Relaxed crystal structures

NbW (Fd-3m), relaxed in r2SCAN:
{"group": "Fd-3m", "origin": 1, "cell": {"a": 6.446}, "sites": [["Nb", "8a", 0, 0, 0], ["W", "8b", 0.5, 0.5, 0.5]]}

NbWOsB (Cmc21), relaxed in r2SCAN:
{"group": "Cmc2_1", "cell": {"a": 3.101, "b": 9.404, "c": 7.28}, "sites": [["W", "4a", 0, 0.1443, 0.051], ["Os", "4a", 0, 0.1404, 0.4422], ["Nb", "4a", 0, 0.434, 0.2517], ["B", "4a", 0, 0.729, 0.2514]]}

Nb2Re4BeC (Amm2), no spin, relaxed in r2SCAN:
{"group": "Amm2", "cell": {"a": 7.271, "b": 3.076, "c": 9.439}, "sites": [["Nb", "2a", 0, 0, 0.43], ["C", "2a", 0, 0, 0.7309], ["Re", "4c", 0.1903, 0, 0.1463], ["Nb", "2b", 0.5, 0, 0.5595], ["Be", "2b", 0.5, 0, 0.2689], ["Re", "4c", 0.2977, 0, 0.8618]]}

Nb2FeCoB2 (Pmc21), relaxed in r2SCAN:
{"group": "Pmc2_1", "cell": {"a": 3.279, "b": 6.938, "c": 5.87}, "sites": [["Nb", "2a", 0, 0.4256, 0.03], ["Nb", "2b", 0.5, 0.0733, 0.9652], ["Fe", "2a", 0, 0.8055, 0.1361], ["Co", "2b", 0.5, 0.6942, 0.8593], ["B", "2a", 0, 0.1263, 0.2625], ["B", "2b", 0.5, 0.3831, 0.732]]}

Nb2FeCoB2 (Pmc21), no spin, relaxed in r2SCAN:
{"group": "Pmc2_1", "cell": {"a": 3.335, "b": 6.745, "c": 5.805}, "sites": [["Nb", "2a", 0, 0.4324, 0.03], ["Nb", "2b", 0.5, 0.0657, 0.9861], ["Fe", "2a", 0, 0.8124, 0.1509], ["Co", "2b", 0.5, 0.6884, 0.8613], ["B", "2a", 0, 0.1302, 0.2859], ["B", "2b", 0.5, 0.3688, 0.7302]]}

NbWReC (P4/nmm), relaxed in r2SCAN:
{"group": "P4/nmm", "origin": 2, "cell": {"a": 3.129, "c": 10.905}, "sites": [["W", "2c", 0.25, 0.25, 0.0767], ["Re", "2c", 0.25, 0.25, 0.7881], ["Nb", "2c", 0.25, 0.25, 0.3912], ["C", "2c", 0.25, 0.25, 0.5951]]}

Nb3W3Re2C2 (P4mm), no spin, relaxed in r2SCAN:
{"group": "P4mm", "cell": {"a": 3.171, "c": 14.035}, "sites": [["Nb", "1a", 0, 0, 0], ["C", "1b", 0.5, 0.5, 0.994], ["Re", "1b", 0.5, 0.5, 0.1422], ["Nb", "1a", 0, 0, 0.2458], ["Re", "1b", 0.5, 0.5, 0.3666], ["W", "1a", 0, 0, 0.4733], ["W", "1b", 0.5, 0.5, 0.5903], ["W", "1a", 0, 0, 0.6942], ["Nb", "1b", 0.5, 0.5, 0.8385], ["C", "1a", 0, 0, 0.8447]]}

TiNb3Re4C2 (P4mm), relaxed in r2SCAN:
{"group": "P4mm", "cell": {"a": 3.158, "c": 13.96}, "sites": [["Nb", "1a", 0, 0, 0], ["C", "1b", 0.5, 0.5, 0.9963], ["Re", "1b", 0.5, 0.5, 0.1453], ["Nb", "1a", 0, 0, 0.249], ["Re", "1b", 0.5, 0.5, 0.3716], ["Re", "1a", 0, 0, 0.4775], ["Nb", "1b", 0.5, 0.5, 0.6008], ["Re", "1a", 0, 0, 0.7028], ["Ti", "1b", 0.5, 0.5, 0.8466], ["C", "1a", 0, 0, 0.848]]}

TiNb3Re4C2 (P4mm), no spin, relaxed in r2SCAN:
{"group": "P4mm", "cell": {"a": 3.145, "c": 13.943}, "sites": [["Nb", "1a", 0, 0, 0], ["C", "1b", 0.5, 0.5, 0.9913], ["Re", "1b", 0.5, 0.5, 0.1422], ["Nb", "1a", 0, 0, 0.2468], ["Re", "1b", 0.5, 0.5, 0.3704], ["Re", "1a", 0, 0, 0.4748], ["Ti", "1b", 0.5, 0.5, 0.5935], ["Re", "1a", 0, 0, 0.693], ["Nb", "1b", 0.5, 0.5, 0.8317], ["C", "1a", 0, 0, 0.8425]]}

HfNb3Re4C2 (P4mm), relaxed in r2SCAN:
{"group": "P4mm", "cell": {"a": 3.196, "c": 14.007}, "sites": [["Nb", "1a", 0, 0, 0], ["C", "1b", 0.5, 0.5, 0.9982], ["Re", "1b", 0.5, 0.5, 0.1451], ["Nb", "1a", 0, 0, 0.2469], ["Re", "1b", 0.5, 0.5, 0.3687], ["Re", "1a", 0, 0, 0.4728], ["Nb", "1b", 0.5, 0.5, 0.5951], ["Re", "1a", 0, 0, 0.6948], ["Hf", "1b", 0.5, 0.5, 0.8395], ["C", "1a", 0, 0, 0.8456]]}
